Relaxed crystal structures

YSbSe4 (P-3m1), relaxed in r2SCAN+rVV10:
{"group": "P-3m1", "cell": {"a": 3.976, "c": 11.468}, "sites": [["Y", "1a", 0, 0, 0], ["Sb", "1b", 0, 0, 0.5], ["Se", "2d", "1/3", "2/3", 0.1427], ["Se", "2d", "1/3", "2/3", 0.6393]]}

YSbSe4 (P21/m), relaxed in r2SCAN+rVV10:
{"group": "P2_1/m", "cell": {"a": 5.869, "b": 4.05, "c": 13.781, "beta": 99.8}, "sites": [["Y", "2e", 0.2509, 0.25, 0.2704], ["Sb", "2e", 0.2642, 0.25, 0.9279], ["Se", "2e", 0.1798, 0.75, 0.1064], ["Se", "2e", 0.2757, 0.75, 0.7986], ["Se", "2e", 0.1167, 0.75, 0.3942], ["Se", "2e", 0.5153, 0.75, 0.3807]]}

YSbSe4 (P21/c), relaxed in r2SCAN+rVV10:
{"group": "P2_1/a", "cell": {"a": 8.497, "b": 4.065, "c": 16.724, "beta": 91.34}, "sites": [["Y", "4e", 0.365, 0.2895, 0.8901], ["Se", "4e", 0.3771, 0.2623, 0.0642], ["Se", "4e", 0.3934, 0.8204, 0.759], ["Se", "4e", 0.6252, 0.1789, 0.7533], ["Sb", "4e", 0.7151, 0.7206, 0.616], ["Se", "4e", 0.6059, 0.7254, 0.438]]}

YSbSe4 (C2/m), relaxed in r2SCAN+rVV10:
{"group": "C2/m", "cell": {"a": 15.21, "b": 4.035, "c": 11.489, "beta": 112.99}, "sites": [["Y", "4i", 0.3685, 0, 0.1837], ["Sb", "4i", 0.675, 0, 0.2982], ["Se", "4i", 0.7193, 0, 0.1002], ["Se", "4i", 0.2998, 0, 0.3952], ["Se", "4i", 0.9961, 0, 0.1471], ["Se", "4i", 0.986, 0, 0.3502]]}

YSbSe4 (P21/m), relaxed in r2SCAN+rVV10:
{"group": "P2_1/m", "cell": {"a": 9.642, "b": 4.007, "c": 8.68, "beta": 109.68}, "sites": [["Y", "2e", 0.1779, 0.25, 0.2291], ["Sb", "2e", 0.3193, 0.25, 0.852], ["Se", "2e", 0.1452, 0.75, 0.9567], ["Se", "2e", 0.4741, 0.25, 0.1626], ["Se", "2e", 0.0989, 0.75, 0.4199], ["Se", "2e", 0.3512, 0.75, 0.4428]]}

YSbSe4 (P21/m), relaxed in r2SCAN+rVV10:
{"group": "P2_1/m", "cell": {"a": 7.998, "b": 4.035, "c": 10.114, "beta": 105.51}, "sites": [["Y", "2e", 0.2259, 0.25, 0.907], ["Sb", "2e", 0.3858, 0.75, 0.3174], ["Se", "2e", 0.1473, 0.75, 0.0927], ["Se", "2e", 0.2165, 0.25, 0.4187], ["Se", "2e", 0.0934, 0.75, 0.6982], ["Se", "2e", 0.4606, 0.75, 0.8427]]}

YSbSe4 (Pnma), relaxed in r2SCAN+rVV10:
{"group": "Pnma", "cell": {"a": 11.53, "b": 4.033, "c": 13.971}, "sites": [["Y", "4c", 0.1201, 0.25, 0.1205], ["Sb", "4c", 0.3369, 0.75, 0.9293], ["Se", "4c", 0.117, 0.75, 0.972], ["Se", "4c", 0.369, 0.25, 0.0549], ["Se", "4c", 0.0131, 0.75, 0.2368], ["Se", "4c", 0.2201, 0.75, 0.2499]]}

YSbSe4 (P21/m), relaxed in r2SCAN+rVV10:
{"group": "P2_1/m", "cell": {"a": 8.544, "b": 4.048, "c": 9.66, "beta": 91.44}, "sites": [["Y", "2e", 0.8461, 0.25, 0.359], ["Sb", "2e", 0.231, 0.25, 0.0203], ["Se", "2e", -0.0075, 0.75, 0.171], ["Se", "2e", 0.3689, 0.75, 0.8857], ["Se", "2e", 0.6254, 0.75, 0.3944], ["Se", "2e", 0.8041, 0.75, 0.586]]}

YSbSe4 (Pnma), relaxed in r2SCAN+rVV10:
{"group": "Pnma", "cell": {"a": 19.512, "b": 4.043, "c": 8.009}, "sites": [["Y", "4c", 0.9543, 0.25, 0.2555], ["Sb", "4c", 0.1585, 0.75, 0.284], ["Se", "4c", 0.0468, 0.75, 0.117], ["Se", "4c", 0.2088, 0.25, 0.0794], ["Se", "4c", 0.8493, 0.75, 0.1901], ["Se", "4c", 0.9219, 0.75, 0.5118]]}

YSbSe4 (Pnma), relaxed in r2SCAN+rVV10:
{"group": "Pnma", "cell": {"a": 10.919, "b": 4.051, "c": 13.529}, "sites": [["Y", "4c", 0.1174, 0.25, 0.1338], ["Sb", "4c", 0.3445, 0.75, 0.9235], ["Se", "4c", 0.1162, 0.75, 0.9813], ["Se", "4c", 0.3729, 0.25, 0.0541], ["Se", "4c", 0.9823, 0.75, 0.2493], ["Se", "4c", 0.2612, 0.75, 0.2644]]}

YSbSe4 (Cm), relaxed in r2SCAN+rVV10:
{"group": "Cm", "cell": {"a": 14.878, "b": 4.047, "c": 5.8, "beta": 111.72}, "sites": [["Y", "2a", 0.27, 0, 0.358], ["Sb", "2a", 0.5795, 0, 0.7551], ["Se", "2a", 0.6206, 0, 0.2265], ["Se", "2a", 0.2072, 0, 0.8033], ["Se", "2a", 0.8913, 0, 0.2718], ["Se", "2a", 0.9015, 0, 0.6923]]}

YSbSe4 (Pmn21), relaxed in r2SCAN+rVV10:
{"group": "Pmn2_1", "cell": {"a": 4.053, "b": 5.805, "c": 13.844}, "sites": [["Y", "2a", 0, 0.7533, 0.27], ["Sb", "2a", 0, 0.6709, 0.5806], ["Se", "2a", 0, 0.2404, 0.6216], ["Se", "2a", 0, 0.2581, 0.2087], ["Se", "2a", 0, 0.4378, 0.9075], ["Se", "2a", 0, 0.0296, 0.8858]]}

YSbSe4 (Cc), relaxed in r2SCAN+rVV10:
{"group": "Cc", "cell": {"a": 14.402, "b": 5.81, "c": 8.068, "beta": 106.29}, "sites": [["Y", "4a", 0.27, 0.004, 0.135], ["Sb", "4a", 0.078, 0.4178, 0.2923], ["Se", "4a", 0.1215, -0.0111, 0.3104], ["Se", "4a", 0.2058, 0.5018, 0.1034], ["Se", "4a", 0.3917, 0.2153, 0.4494], ["Se", "4a", 0.4002, 0.8047, 0.4455]]}

YSbSe4 (Pmn21), relaxed in HSE06+D3:
{"group": "Pmn2_1", "cell": {"a": 3.995, "b": 5.663, "c": 13.507}, "sites": [["Y", "2a", 0, 0.7539, 0.27], ["Sb", "2a", 0, 0.6778, 0.5779], ["Se", "2a", 0, 0.237, 0.6192], ["Se", "2a", 0, 0.2575, 0.2088], ["Se", "2a", 0, 0.4454, 0.9078], ["Se", "2a", 0, 0.0275, 0.8899]]}

YSbSe4 (Pnma), relaxed in HSE06+D3:
{"group": "Pnma", "cell": {"a": 18.869, "b": 3.984, "c": 7.927}, "sites": [["Y", "4c", 0.9536, 0.25, 0.2561], ["Sb", "4c", 0.1612, 0.75, 0.2873], ["Se", "4c", 0.0476, 0.75, 0.1155], ["Se", "4c", 0.2126, 0.25, 0.0817], ["Se", "4c", 0.8459, 0.75, 0.1861], ["Se", "4c", 0.9206, 0.75, 0.5129]]}

YSbSe4 (Pc), relaxed in r2SCAN+rVV10:
{"group": "Pc", "cell": {"a": 7.065, "b": 5.734, "c": 8.107, "beta": 106.68}, "sites": [["Y", "2a", 0, 0.0033, 0], ["Sb", "2a", 0.4041, 0.4173, 0.3515], ["Se", "2a", 0.1419, 0.4986, 0.536], ["Se", "2a", 0.2996, 0.0125, 0.8245], ["Se", "2a", 0.7414, 0.2024, 0.6818], ["Se", "2a", 0.7457, 0.2114, 0.1901]]}

YSbSe4 (Pc), relaxed in HSE06+D3:
{"group": "Pc", "cell": {"a": 6.887, "b": 5.596, "c": 8, "beta": 106.79}, "sites": [["Y", "2a", 0, 0.0026, 0], ["Sb", "2a", 0.4114, 0.4265, 0.3538], ["Se", "2a", 0.1426, 0.4988, 0.5368], ["Se", "2a", 0.3041, 0.0136, 0.8252], ["Se", "2a", 0.7378, 0.2076, 0.6822], ["Se", "2a", 0.7407, 0.2136, 0.188]]}
